Relaxed point defects in Ba5B3O9Cl (C2221)

Each is one defect in a periodic cell, named by the atoms that it adds and removes. Nearby atoms may have rearranged, and its site needn't be the most stable one. Unless it was free, the lattice is the bulk crystal's, which may come from another functional.

One O vacancy (B12Ba20Cl4O35, charge +2), loosely relaxed in r2SCAN:
71
Lattice="-10.4912 0 0 -5.2456 -7.4585 7.9139 -5.2456 7.4585 7.9139" pbc="T T T"
O -3.213 -0.215 1.17
Cl -10.458 -0.696 1.975
O -7.252 -0.071 2.793
O -11.727 2.204 3.082
Ba -9.076 1.887 3.561
B -12.538 3.127 3.705
O -3.369 -2.803 3.884
O -6.752 3.088 3.858
Ba -12.975 -0.024 3.966
B -6.58 -0.022 4.002
O -5.182 -0.013 3.981
O -3.373 2.804 4.003
O -6.749 -3.146 4.116
B -12.528 -3.111 4.186
Ba -9.084 -1.965 4.397
O -11.757 -2.232 4.915
O -7.234 -0.005 5.215
Ba -10.493 -5.328 5.941
Ba -5.193 -2.095 5.928
Ba -5.165 2.057 5.86
Ba -10.627 5.464 5.858
Cl -10.381 0.752 6.089
O -13.711 0.07 6.725
O -14.439 5.335 6.906
O -9.234 -2.357 6.961
Ba -6.512 5.595 7.443
Ba -11.87 -1.913 7.486
B -13.723 4.403 7.628
B -8.44 -3.237 7.668
O -14.187 -3.087 7.815
O -7.168 2.814 7.801
Ba -13.227 -7.401 7.911
O -12.349 -4.653 7.855
Ba -7.918 -0.25 7.875
B -14.405 -0.011 7.919
O -5.305 -0.023 7.898
B -9.157 7.327 7.895
O -10.549 7.427 7.916
O -8.941 -4.472 8.021
O -7.133 -2.859 8.008
O -14.341 3.216 7.997
O -12.386 4.654 7.951
B -13.665 -4.315 8.182
B -8.334 2.979 8.244
Ba -12.055 1.952 8.337
Ba -6.614 -5.568 8.438
O -9.482 3.147 8.715
O -14.453 -5.192 8.896
O -13.755 -0.036 9.142
Cl -10.425 -0.479 9.814
Ba -10.504 -5.447 9.891
Ba -15.672 -2.166 9.906
Ba -15.649 2.009 9.955
Ba -10.62 5.414 9.996
O -7.258 0.128 10.594
O -11.746 2.228 10.894
Ba -9.111 1.97 11.511
B -12.523 3.096 11.631
O -17.238 3.136 11.693
B -17.104 0.044 11.816
O -17.281 -3.075 11.92
O -13.881 -2.852 11.926
O -15.71 -0.038 11.851
Ba -12.997 -0.032 11.872
O -13.846 2.763 11.938
B -12.538 -3.16 12.163
Ba -9.115 -1.919 12.223
O -11.736 -2.253 12.829
O -17.788 0.043 13.02
Cl -10.531 0.718 13.863
O -13.77 -0.227 14.58

One O vacancy (B12Ba20Cl4O35, charge +1, atomic moments summing to 0.4 μB), loosely relaxed in r2SCAN:
71
Lattice="-10.4912 0 0 -5.2456 -7.4585 7.9139 -5.2456 7.4585 7.9139" pbc="T T T"
O -3.22 -0.106 1.191
Cl -10.475 -0.698 1.975
O -7.244 -0.068 2.761
O -11.739 2.216 3.037
Ba -9.075 1.903 3.525
B -12.528 3.121 3.711
O -6.74 3.101 3.839
O -3.366 -2.815 3.898
Ba -12.987 -0.014 3.958
B -6.578 -0.024 3.971
O -5.182 -0.027 3.963
O -3.363 2.805 4.02
O -6.746 -3.129 4.084
B -12.529 -3.128 4.211
Ba -9.08 -1.942 4.401
O -11.752 -2.234 4.915
O -7.237 0.016 5.186
Ba -10.49 -5.352 5.943
Ba -5.235 -2.077 5.943
Ba -5.205 2.08 5.894
Ba -10.534 5.419 5.899
Cl -10.468 0.698 5.982
O -13.736 0.044 6.718
O -14.44 5.27 6.937
O -9.233 -2.251 6.975
Ba -6.562 5.572 7.45
Ba -11.894 -1.936 7.488
B -13.691 4.354 7.643
B -8.45 -3.143 7.677
O -14.218 -3.111 7.807
O -7.157 2.847 7.824
Ba -13.227 -7.441 7.918
O -12.36 -4.658 7.855
Ba -7.974 -0.053 7.894
B -14.419 -0.002 7.919
O -5.321 0.006 7.906
O -12.351 4.627 7.946
O -10.544 7.411 7.918
B -9.149 7.388 7.904
O -8.971 -4.376 8.026
O -7.134 -2.8 8.008
O -14.275 3.155 8.018
B -13.683 -4.336 8.172
B -8.392 3.193 8.158
Ba -11.994 1.913 8.347
Ba -6.634 -5.535 8.386
O -9.385 2.663 8.836
O -14.464 -5.226 8.877
O -13.766 -0.036 9.139
Ba -10.488 -5.437 9.889
Ba -15.716 -2.128 9.889
Cl -10.466 -0.591 9.856
Ba -15.695 2.043 9.93
Ba -10.536 5.338 9.94
O -7.255 0.05 10.634
O -11.766 2.221 10.91
Ba -9.107 1.949 11.457
B -12.535 3.109 11.628
O -13.859 -2.827 11.849
O -17.239 3.107 11.759
B -17.087 0.014 11.85
O -15.692 -0.026 11.862
Ba -12.996 -0.015 11.868
O -13.859 2.793 11.946
O -17.25 -3.098 11.961
B -12.526 -3.14 12.129
Ba -9.093 -1.925 12.269
O -11.737 -2.241 12.818
O -17.752 0.011 13.063
Cl -10.501 0.709 13.85
O -13.749 -0.099 14.594

One Cl vacancy (B12Ba20Cl3O36, charge +1), relaxed in r2SCAN:
71
Lattice="-10.4912 0 0 -5.2456 -7.4585 7.9139 -5.2456 7.4585 7.9139" pbc="T T T"
B -3.812 -0.009 0.022
O -5.203 0.006 0.105
O -3.053 -0.075 1.185
O -7.431 -0.075 2.767
O -11.758 2.139 2.98
Ba -9.09 2.043 3.566
B -12.501 3.069 3.695
O -5.28 0.005 3.845
O -3.381 -2.813 3.893
B -6.672 -0.009 3.929
O -6.727 3.131 3.854
Ba -13.107 0.025 3.973
O -3.341 2.795 4.026
B -12.529 -3.095 4.15
O -6.773 -3.096 4.062
Ba -9.096 -1.908 4.346
O -11.731 -2.131 4.74
O -7.266 0.034 5.177
Ba -10.443 -5.359 5.929
Ba -5.291 -2.051 5.928
Cl -10.525 0.684 5.901
Ba -5.284 2.098 5.94
Ba -10.44 5.408 5.94
O -13.795 -0.008 6.654
O -9.258 -2.243 6.886
O -14.489 5.329 7.124
Ba -11.938 -1.957 7.412
Ba -6.635 5.549 7.519
B -8.481 -3.105 7.63
B -13.692 4.364 7.715
O -12.389 -4.663 7.842
O -14.3 -3.185 7.81
O -8.953 4.364 7.801
Ba -13.113 -7.431 7.894
B -14.422 -0.016 7.889
Ba -8.016 -0.002 7.908
O -5.325 -0.002 7.924
O -7.107 2.815 7.868
O -9.002 -4.329 8.014
O -7.165 -2.768 7.961
O -14.237 3.132 8.026
O -12.348 4.646 7.97
B -13.721 -4.389 8.171
B -8.434 3.133 8.167
Ba -6.64 -5.415 8.297
Ba -11.897 1.923 8.353
O -14.465 -5.318 8.885
O -9.228 2.242 8.858
O -13.721 -0.051 9.078
Ba -10.489 -5.355 9.888
Ba -15.731 -2.071 9.886
Cl -10.488 -0.791 9.892
Ba -15.734 2.018 9.888
Ba -10.485 5.309 9.887
O -7.255 -0.052 10.703
O -11.746 2.24 10.921
Ba -9.078 1.926 11.424
B -12.54 3.132 11.612
O -13.81 -2.767 11.818
O -17.23 3.131 11.756
B -17.044 -0.016 11.891
O -15.651 -0.001 11.856
Ba -12.955 -0.004 11.869
O -13.866 2.812 11.914
O -17.166 -3.186 11.968
B -12.494 -3.104 12.15
Ba -9.039 -1.956 12.368
O -11.717 -2.241 12.893
O -17.672 -0.007 13.126
Cl -10.451 0.683 13.875
O -13.708 0.034 14.602

One Cl vacancy (B12Ba20Cl3O36, charge -1), loosely relaxed in r2SCAN:
71
Lattice="-10.4912 0 0 -5.2456 -7.4585 7.9139 -5.2456 7.4585 7.9139" pbc="T T T"
Ba -8.029 -0.035 0.057
O -3.27 0.003 1.225
O -7.216 -0.001 2.727
O -11.737 2.241 3.01
Ba -9.088 1.905 3.505
B -12.527 3.132 3.701
O -6.744 3.127 3.835
O -3.379 -2.841 3.896
Ba -12.947 -0.04 3.902
B -6.569 0.003 3.95
O -6.778 -3.087 4.045
O -5.174 -0.017 3.967
O -3.366 2.819 3.988
B -12.548 -3.16 4.225
Ba -9.144 -1.907 4.269
O -11.78 -2.275 4.949
O -7.26 0.039 5.145
Ba -10.497 -5.342 5.944
Ba -5.252 -2.047 5.921
Cl -10.49 0.7 5.933
Ba -5.229 2.117 5.911
Ba -10.468 5.414 5.944
O -13.709 0.008 6.721
O -9.218 -2.218 6.932
O -14.436 5.188 6.915
Ba -11.884 -1.93 7.483
B -8.451 -3.11 7.648
B -13.673 4.3 7.64
Ba -6.585 5.557 7.589
O -14.228 -3.104 7.79
O -7.114 2.8 7.831
O -8.949 4.373 7.821
B -9.161 -7.455 7.916
O -12.365 -4.641 7.877
B -14.394 -0.002 7.919
Ba -7.978 0.007 7.88
O -5.298 0.005 7.901
O -10.556 7.439 7.9
O -8.989 -4.33 8.03
O -7.127 -2.792 7.98
O -14.198 3.06 7.962
O -12.35 4.617 7.972
B -13.694 -4.327 8.164
B -8.431 3.134 8.154
Ba -6.642 -5.548 8.361
Ba -11.891 1.901 8.369
O -9.222 2.231 8.839
O -14.484 -5.217 8.856
O -13.746 -0.025 9.143
Ba -10.488 -5.422 9.889
Ba -15.727 -2.099 9.89
Cl -10.483 -0.673 9.89
Ba -15.732 2.116 9.896
Ba -10.486 5.335 9.893
O -7.232 -0.03 10.637
O -11.753 2.232 10.94
Ba -9.088 1.909 11.412
B -12.544 3.133 11.626
O -13.849 -2.79 11.795
O -17.269 3.058 11.815
B -17.073 -0.002 11.86
O -15.678 0.003 11.878
Ba -13.003 0.004 11.899
O -17.238 -3.105 11.99
O -13.859 2.798 11.953
B -12.526 -3.11 12.128
Ba -9.101 -1.931 12.293
O -11.754 -2.222 12.844
O -17.759 0.011 13.057
Cl -10.482 0.701 13.847
O -13.716 0.041 14.635

One Ba vacancy (B12Ba19Cl4O36, charge -2), relaxed in r2SCAN:
71
Lattice="-10.4912 0 0 -5.2456 -7.4585 7.9139 -5.2456 7.4585 7.9139" pbc="T T T"
B -3.887 -0.011 0.013
O -3.25 0.007 1.241
Cl -10.491 -0.675 1.974
O -7.242 0.007 2.71
O -11.743 2.227 2.991
Ba -9.07 1.941 3.539
B -12.532 3.114 3.693
O -6.715 3.151 3.829
O -3.371 -2.731 3.889
B -6.605 -0.01 3.937
O -6.716 -3.022 4.013
Ba -13.006 0.026 3.96
O -5.212 0 3.963
O -3.378 2.807 3.955
B -12.565 -3.072 4.306
Ba -9.114 -2.008 4.406
O -11.772 -2.104 4.907
O -7.302 -0.018 5.127
Ba -10.477 -5.417 5.878
Ba -5.242 -2.067 5.926
Ba -10.495 5.396 5.944
Cl -10.502 0.756 5.975
Ba -5.26 2.042 5.993
O -13.727 0.044 6.675
O -9.208 -2.165 6.99
O -14.453 5.353 6.953
O -7.376 2.765 7.39
Ba -11.894 -1.939 7.489
Ba -6.624 5.452 7.457
B -13.664 4.386 7.559
B -8.454 -3.098 7.668
O -14.145 3.122 7.711
O -14.232 -3.143 7.751
O -9.019 4.437 7.85
Ba -13.217 -7.427 7.902
O -12.356 -4.65 7.913
B -14.388 -0.078 7.897
O -5.28 -0.141 7.873
O -9.021 -4.305 8.039
O -7.115 -2.832 7.963
Ba -7.913 0.067 7.969
B -8.554 3.14 8.005
O -12.366 4.727 7.975
B -13.694 -4.342 8.171
Ba -6.664 -5.52 8.319
Ba -12.008 1.929 8.42
O -9.267 2.268 8.805
O -14.484 -5.228 8.874
O -13.661 -0.232 9.062
Ba -10.493 -5.413 9.884
Ba -15.737 -2.053 9.884
Cl -10.49 -0.662 9.891
Ba -10.491 5.352 9.885
O -7.321 -0.234 10.716
O -11.714 2.268 10.971
Ba -8.976 1.927 11.36
O -13.866 -2.83 11.814
Ba -13.065 0.068 11.811
B -12.428 3.14 11.77
B -17.086 -0.079 11.881
O -15.703 -0.144 11.905
O -17.238 -3.145 12.025
B -12.528 -3.099 12.11
O -17.332 3.12 12.073
Ba -9.091 -1.932 12.285
O -13.607 2.764 12.384
O -11.772 -2.165 12.786
O -17.747 0.042 13.103
Cl -10.481 0.755 13.803
O -13.681 -0.02 14.651
O -15.771 -0.002 15.815

One B vacancy (B11Ba20Cl4O36, charge -3), loosely relaxed in r2SCAN:
71
Lattice="-10.4912 0 0 -5.2456 -7.4585 7.9139 -5.2456 7.4585 7.9139" pbc="T T T"
O -3.162 -0.003 1.667
Cl -10.487 -0.796 2.003
O -7.302 -0.068 2.851
O -11.694 2.33 3.069
Ba -9.085 1.916 3.494
O -6.72 3.01 3.791
B -12.473 3.201 3.796
O -3.329 -2.824 4.017
Ba -12.952 0.051 4.047
O -6.688 -3.14 4.065
B -6.62 -0.009 4.05
O -5.232 0.02 4.066
O -3.282 2.857 4.167
B -12.475 -3.117 4.259
Ba -9.058 -1.994 4.39
O -11.688 -2.211 4.936
O -7.291 0.003 5.258
Ba -5.226 -2.056 5.931
Ba -5.251 2.185 5.928
Cl -10.428 0.715 5.973
Ba -10.339 -5.643 6.07
Ba -10.463 5.667 6.06
O -13.706 -0.003 6.715
O -9.176 -2.191 6.962
O -14.591 5.169 6.96
Ba -6.886 5.74 7.401
Ba -11.865 -2.001 7.477
B -13.761 4.308 7.648
B -8.439 -3.1 7.69
O -14.241 -3.053 7.813
O -7.117 2.822 7.815
O -9.032 4.287 7.761
Ba -13.388 -7.457 7.913
O -12.448 -4.645 7.883
B -14.382 0 7.914
Ba -7.944 -0.004 7.909
O -5.285 -0.001 7.91
O -12.449 4.646 7.947
O -10.977 7.457 7.911
O -7.116 -2.824 8.015
O -14.245 3.058 8.013
O -9.033 -4.286 8.071
B -8.44 3.098 8.137
B -13.761 -4.305 8.178
Ba -11.876 2.002 8.348
Ba -6.895 -5.744 8.424
O -14.595 -5.166 8.862
O -9.181 2.185 8.856
O -13.713 0.006 9.118
Ba -10.462 -5.669 9.769
Ba -10.341 5.649 9.762
Ba -15.742 -2.18 9.894
Cl -10.43 -0.709 9.852
Ba -15.718 2.054 9.892
O -7.289 -0.002 10.569
O -11.687 2.209 10.893
Ba -9.049 2.004 11.431
B -12.476 3.116 11.566
O -13.771 -2.855 11.654
Ba -12.949 -0.054 11.781
B -17.11 0.009 11.778
O -15.722 -0.02 11.766
O -13.821 2.825 11.805
O -17.178 3.139 11.761
B -12.473 -3.2 12.029
O -17.211 -3.009 12.036
Ba -9.09 -1.923 12.332
O -11.695 -2.33 12.76
O -17.795 0.069 12.975
Cl -10.489 0.8 13.822
O -13.652 0.005 14.161

One interstitial O atom (B12Ba20Cl4O37, charge -2), loosely relaxed in r2SCAN:
73
Lattice="-10.4912 0 0 -5.2456 -7.4585 7.9139 -5.2456 7.4585 7.9139" pbc="T T T"
O -5.311 0.038 0.056
O -3.191 -0.081 1.179
Cl -10.506 -0.755 1.974
O -7.301 0.016 2.789
O -11.787 2.243 2.96
Ba -9.065 2.066 3.386
B -12.529 3.153 3.679
O -3.368 -2.762 3.806
Ba -13.026 0.058 3.907
O -5.206 0.084 3.934
O -6.774 -3.093 4.016
B -6.598 0.036 3.982
O -3.349 2.85 4.059
B -12.541 -3.07 4.166
O -6.808 3.064 4.246
Ba -9.104 -1.895 4.413
O -11.793 -2.168 4.881
O -7.224 -0.025 5.213
Ba -10.534 -5.361 5.944
Ba -5.262 -2.043 5.898
Cl -10.474 0.761 5.878
Ba -5.185 2.098 5.992
Ba -10.544 5.427 5.966
O -13.725 0.048 6.709
O -14.477 5.164 6.945
O -9.272 -2.211 6.973
Ba -6.696 5.535 7.447
O -14.393 -3.283 7.535
Ba -12.009 -2.06 7.537
O -12.453 -4.85 7.555
B -8.506 -3.102 7.699
B -13.692 4.311 7.687
Ba -13.287 -7.397 7.851
B -9.164 -7.433 7.928
B -14.391 -0.004 7.917
Ba -7.977 -0.015 7.928
O -5.291 -0.016 7.935
O -7.115 2.84 7.915
O -9.005 4.352 7.859
O -7.177 -2.79 7.995
O -12.371 4.635 7.995
O -9.061 -4.307 8.092
O -14.212 3.092 8.092
B -8.451 3.132 8.207
Ba -6.658 -5.483 8.301
B -13.642 -4.304 8.337
Ba -11.876 1.908 8.351
O -14.574 -5.377 8.757
O -9.222 2.204 8.874
O -13.712 -0.042 9.122
O -13.079 -3.622 9.54
Ba -15.469 -2.259 9.842
Ba -10.845 -5.165 9.874
Cl -10.48 -0.677 9.857
Ba -15.748 2.027 9.917
Ba -10.52 5.437 9.879
O -7.277 0.05 10.639
O -11.771 2.215 10.926
Ba -9.079 1.978 11.455
B -12.554 3.134 11.593
O -17.24 3.164 11.728
B -17.07 -0.019 11.824
O -15.678 -0.038 11.813
O -17.207 -3.087 11.919
Ba -13.017 -0.029 11.863
O -13.876 2.824 11.913
O -13.899 -2.806 12.22
Ba -9.072 -1.924 12.286
B -12.552 -3.125 12.356
O -11.682 -2.136 12.786
O -17.723 -0.024 13.047
Cl -10.541 0.644 13.791
O -13.782 0.068 14.602

One interstitial O atom (B12Ba20Cl4O37, charge -1, atomic moments summing to 0.9 μB), loosely relaxed in r2SCAN:
73
Lattice="-10.4912 0 0 -5.2456 -7.4585 7.9139 -5.2456 7.4585 7.9139" pbc="T T T"
O -5.312 0.006 0.028
O -3.241 -0.004 1.219
Cl -10.519 -0.734 1.973
O -7.284 0.005 2.77
O -11.786 2.245 2.97
Ba -9.109 2.019 3.428
B -12.548 3.142 3.684
O -3.377 -2.782 3.858
Ba -13.012 0.031 3.931
O -5.203 0.051 3.945
B -6.6 0.025 3.969
O -3.377 2.829 4.02
O -6.781 3.087 4.007
O -6.768 -3.111 4.052
B -12.544 -3.094 4.188
Ba -9.104 -1.908 4.396
O -11.777 -2.198 4.893
O -7.238 -0.006 5.194
Ba -10.522 -5.366 5.944
Ba -5.276 -2.011 5.91
Cl -10.489 0.734 5.895
Ba -5.225 2.117 5.959
Ba -10.544 5.412 5.979
O -13.735 0.028 6.707
O -14.473 5.181 6.941
O -9.238 -2.209 6.965
Ba -11.937 -1.998 7.503
Ba -6.668 5.546 7.463
O -14.317 -3.235 7.61
O -12.389 -4.817 7.693
B -8.468 -3.104 7.68
B -13.703 4.31 7.678
B -9.165 -7.437 7.931
B -14.407 0.008 7.915
Ba -7.977 0.007 7.912
O -5.31 -0.005 7.911
O -7.132 2.833 7.868
O -8.996 4.373 7.87
O -7.141 -2.791 7.989
O -12.384 4.627 8.009
O -9.016 -4.317 8.053
O -14.237 3.089 8.055
B -8.457 3.14 8.192
Ba -6.642 -5.516 8.314
B -13.616 -4.342 8.336
Ba -11.906 1.916 8.357
O -14.516 -5.372 8.78
O -9.232 2.22 8.865
O -13.745 0 9.128
O -13.273 -3.359 9.446
Ba -10.619 -5.326 9.871
Ba -15.661 -2.146 9.887
Cl -10.483 -0.668 9.869
Ba -15.742 2.035 9.898
Ba -10.52 5.401 9.892
O -7.257 0.008 10.641
O -11.768 2.213 10.932
Ba -9.09 1.945 11.45
B -12.551 3.12 11.613
O -17.25 3.14 11.741
B -17.077 -0.009 11.848
O -15.684 -0.032 11.85
Ba -13.013 -0.035 11.861
O -13.877 2.813 11.922
O -17.241 -3.099 11.957
O -13.902 -2.842 12.186
B -12.548 -3.14 12.281
Ba -9.078 -1.919 12.291
O -11.69 -2.193 12.807
O -17.744 0.014 13.058
Cl -10.526 0.658 13.798
O -13.752 0.048 14.626
Ba -18.505 0.022 15.785

One interstitial Cl atom (B12Ba20Cl5O36, charge -1), loosely relaxed in r2SCAN:
73
Lattice="-10.4912 0 0 -5.2456 -7.4585 7.9139 -5.2456 7.4585 7.9139" pbc="T T T"
O -3.26 0.05 1.187
Cl -10.347 -0.613 1.862
O -7.181 -0.036 2.707
O -11.757 2.071 3.076
Ba -9.049 1.933 3.521
B -12.533 3.026 3.694
O -6.732 3.139 3.805
Ba -12.941 -0.214 3.917
B -6.525 -0.061 3.924
O -5.132 -0.132 3.935
O -6.715 -3.075 4.011
O -3.373 2.754 4.006
Ba -9.054 -1.903 4.359
B -12.489 -3.355 4.65
O -3.35 -3.088 4.75
O -11.57 -2.379 5
O -7.206 0.017 5.125
Ba -10.551 5.46 5.814
Cl -10.494 0.626 5.901
Ba -5.224 2.061 5.892
Ba -10.349 -5.32 6.027
Ba -5.288 -2.082 6.029
O -13.725 0.057 6.73
O -14.483 5.244 6.856
O -9.137 -2.244 6.961
Ba -6.662 5.526 7.32
Ba -11.891 -1.928 7.505
O -7.246 2.701 7.507
O -9.095 4.25 7.461
B -13.747 4.37 7.624
B -8.4 -3.103 7.741
O -12.336 -4.602 7.936
Ba -7.982 0.038 7.889
B -14.402 0.058 7.937
O -5.304 0.063 7.936
B -8.532 3.073 7.906
O -14.192 -3.038 8.002
O -14.305 3.168 8.025
O -12.425 4.684 7.957
O -7.083 -2.794 8.083
O -8.951 -4.301 8.155
B -13.664 -4.291 8.252
Ba -11.929 1.96 8.253
Ba -6.623 -5.546 8.404
O -9.267 2.237 8.732
O -14.459 -5.241 8.855
O -13.737 0.058 9.147
Cl -10.475 -0.611 9.844
Ba -10.517 5.325 9.766
Ba -10.465 -5.461 9.918
Ba -15.732 -2.017 9.92
Ba -15.853 2.179 9.946
Cl -7.46 4.611 10
O -7.26 0.078 10.649
O -11.775 2.285 10.817
Ba -9.105 2.03 11.362
B -12.522 3.174 11.555
O -13.852 -2.788 11.724
Ba -13.011 0.069 11.795
O -17.234 -3.189 11.893
B -17.091 0.061 11.868
O -15.693 0.097 11.863
O -13.84 2.86 11.902
B -12.518 -3.081 12.02
Ba -9.061 -1.95 12.2
O -17.272 2.849 12.196
O -11.733 -2.138 12.642
O -17.76 -0.083 13.062
Cl -10.517 0.763 13.792
O -13.712 0.055 14.594
Ba -18.478 0.052 15.725
O -15.788 -0.03 15.785
B -14.391 0.014 15.799

One interstitial Ba atom (B12Ba21Cl4O36, charge +1, atomic moments summing to 0.4 μB), loosely relaxed in r2SCAN:
73
Lattice="-10.4912 0 0 -5.2456 -7.4585 7.9139 -5.2456 7.4585 7.9139" pbc="T T T"
Ba -7.978 0.026 0.089
O -3.272 -0.019 1.207
Cl -10.518 -0.58 2.03
O -7.256 -0.014 2.728
O -11.774 2.3 3.01
Ba -9.079 1.929 3.555
O -3.334 -2.812 3.787
B -12.508 3.13 3.816
B -6.588 -0.001 3.941
O -5.198 0.001 3.947
O -6.763 -3.098 3.999
Ba -13.008 -0.015 3.959
O -6.756 3.059 3.97
B -12.509 -3.128 4.136
O -3.351 2.843 4.097
Ba -9.107 -1.97 4.278
O -11.762 -2.252 4.89
O -7.27 0.022 5.138
Ba -10.556 -5.411 5.845
Ba -5.164 -2.103 5.829
Cl -10.502 0.655 5.91
Ba -5.219 2.073 5.939
Ba -10.459 5.401 5.949
O -13.687 0.031 6.667
O -9.167 -2.277 6.859
B -8.364 -3.297 7.292
O -14.583 5.288 7.329
Ba -11.816 -1.936 7.467
O -7.018 -3.044 7.573
Ba -6.746 5.491 7.646
O -14.131 -3.105 7.709
Ba -7.91 0.101 7.692
O -12.355 -4.725 7.791
O -8.934 -4.449 7.815
O -7.126 2.782 7.818
B -13.717 4.326 7.819
O -9.035 4.274 7.834
O -5.263 -0.053 7.869
B -14.357 -0.029 7.866
O -12.376 4.643 7.998
B -13.65 -4.334 8.119
O -14.207 3.061 8.053
B -8.46 3.058 8.146
Ba -6.594 -5.651 8.323
Ba -11.87 1.916 8.353
O -9.2 2.109 8.805
O -14.451 -5.143 8.901
O -13.692 -0.078 9.085
Ba -8.343 -2.611 9.838
Ba -10.591 -5.468 9.874
Ba -15.373 -2.128 9.87
Ba -15.709 1.968 9.879
Ba -10.495 5.346 9.889
Cl -10.491 -0.556 9.985
O -7.244 -0.195 10.599
O -11.718 2.205 10.938
Ba -9.041 1.91 11.379
B -12.516 3.112 11.597
O -17.203 3.12 11.662
B -17.073 -0.11 11.817
O -15.676 -0.069 11.827
O -13.822 -2.823 11.876
Ba -12.961 0.007 11.949
O -13.84 2.778 11.912
O -17.27 -3.062 12.026
B -12.515 -3.169 12.236
Ba -9.209 -1.911 12.806
O -11.775 -2.281 12.991
O -17.752 -0.01 13.02
Cl -10.434 0.737 13.852
O -13.723 -0.008 14.617
O -15.806 -0.012 15.788
B -14.415 0.001 15.813

One interstitial B atom (B13Ba20Cl4O36, charge +3), loosely relaxed in r2SCAN:
73
Lattice="-10.4912 0 0 -5.2456 -7.4585 7.9139 -5.2456 7.4585 7.9139" pbc="T T T"
Ba -8.019 -0.003 0.008
O -5.335 0.005 0.035
B -3.943 -0.004 0.03
O -3.267 -0.04 1.234
Cl -10.507 -0.57 1.92
O -7.235 0.035 2.765
O -11.795 2.347 2.984
Ba -9.105 1.871 3.495
O -6.831 3.181 3.632
B -12.595 3.107 3.812
Ba -12.992 -0.022 3.901
O -6.716 -3.144 4.041
O -3.391 -2.822 3.967
B -6.558 0.043 3.974
O -5.167 -0.025 3.992
O -3.42 2.761 4.076
B -12.541 -3.158 4.153
Ba -9.013 -1.909 4.215
O -11.668 -2.234 4.692
O -7.225 0.104 5.183
Ba -10.522 -5.395 5.909
Ba -5.283 -2.077 5.885
Cl -10.516 0.699 5.885
Ba -5.245 2.124 5.973
Ba -10.616 5.457 6.089
O -9.025 -2.174 6.772
O -13.607 -0.152 6.912
O -14.536 5.161 7.007
Ba -11.541 -2.021 7.201
B -8.376 -3.127 7.517
Ba -6.684 5.512 7.502
B -13.731 4.29 7.711
Ba -7.998 0.058 7.835
O -7.137 2.799 7.846
O -9.012 4.33 7.789
O -12.339 -4.625 7.87
O -9.03 -4.268 7.931
O -7.035 -2.906 7.853
B -14.401 -0.257 7.983
O -15.741 -0.086 8.033
O -12.418 4.653 8.032
O -14.227 3.041 8.062
B -8.468 3.112 8.153
Ba -6.719 -5.578 8.317
Ba -11.865 1.941 8.323
B -13.518 -4.288 8.428
O -13.746 -2.832 8.581
O -14.528 -5.065 8.828
O -9.243 2.206 8.843
O -13.783 -0.622 9.299
B -13.537 -1.947 9.607
Cl -10.562 -0.777 9.836
Ba -10.409 -5.431 9.874
Ba -15.809 2.071 9.923
Ba -10.49 5.346 9.911
Ba -16.353 -2.205 10.003
O -7.361 -0.12 10.742
O -13.386 -2.333 10.915
O -11.818 2.187 10.885
Ba -9.156 1.905 11.433
B -12.555 3.12 11.583
B -12.362 -2.996 11.792
O -17.314 3.038 11.764
B -17.132 -0.027 11.931
O -15.738 -0.048 11.87
O -13.889 2.845 11.901
Ba -13.023 0.158 12.067
O -17.318 -3.16 12.22
Ba -9.154 -1.89 12.384
O -11.898 -2.227 12.781
O -17.76 0.02 13.157
Cl -10.486 0.668 13.875
O -13.77 0.036 14.647

One interstitial B atom (B13Ba20Cl4O36, charge +2, atomic moments summing to 0.3 μB), loosely relaxed in r2SCAN:
73
Lattice="-10.4912 0 0 -5.2456 -7.4585 7.9139 -5.2456 7.4585 7.9139" pbc="T T T"
Ba -8.023 -0.014 0.027
O -5.346 0.013 0.025
B -3.956 -0.002 0.034
O -3.291 -0.037 1.244
Cl -10.54 -0.6 1.905
O -7.221 -0.015 2.763
O -11.841 2.364 3.016
Ba -9.134 1.898 3.564
O -6.839 3.158 3.611
B -12.681 3.114 3.816
Ba -13.012 -0.021 3.933
O -3.383 -2.835 4.003
B -6.559 0.02 3.977
O -5.169 -0.039 4.007
O -6.712 -3.178 4.073
O -3.497 2.724 4.058
B -12.53 -3.169 4.169
Ba -9.005 -1.906 4.202
O -11.651 -2.254 4.713
O -7.233 0.087 5.182
Ba -10.52 -5.413 5.904
Ba -5.288 -2.09 5.917
Cl -10.513 0.649 5.923
Ba -5.307 2.155 5.939
Ba -10.636 5.37 6.083
O -8.969 -2.173 6.767
O -13.629 -0.17 6.788
O -14.529 5.168 7.016
Ba -11.488 -2.036 7.211
B -8.358 -3.124 7.549
Ba -6.713 5.493 7.463
B -13.748 4.277 7.724
O -12.372 -4.607 7.861
O -9.05 -4.253 7.943
O -7.03 -2.917 7.934
B -14.38 -0.229 7.895
Ba -7.964 0.057 7.876
O -7.144 2.819 7.899
O -9.016 4.365 7.913
O -15.717 -0.053 7.992
O -14.246 3.015 8.026
O -12.45 4.629 8.105
B -8.476 3.129 8.207
Ba -11.867 1.925 8.338
Ba -6.744 -5.574 8.371
B -13.557 -4.256 8.405
O -13.816 -2.793 8.483
O -14.552 -5.033 8.844
O -9.256 2.193 8.852
O -13.698 -0.557 9.175
B -13.454 -1.895 9.477
Cl -10.464 -0.701 9.778
Ba -10.437 -5.435 9.884
Ba -15.793 2.051 9.908
Ba -10.501 5.356 9.941
Ba -16.234 -2.276 10.125
O -13.116 -2.242 10.729
O -7.32 -0.105 10.72
O -11.825 2.157 10.906
Ba -9.154 1.903 11.43
B -12.558 3.092 11.604
B -12.375 -3.011 11.77
O -17.306 3.033 11.755
B -17.121 -0.015 11.922
O -15.724 -0.045 11.891
O -13.897 2.83 11.907
Ba -13.033 0.101 12.068
O -17.47 -3.136 12.231
Ba -9.181 -1.859 12.37
O -11.84 -2.243 12.748
O -17.775 0.061 13.134
Cl -10.496 0.713 13.893
O -13.766 0.055 14.659
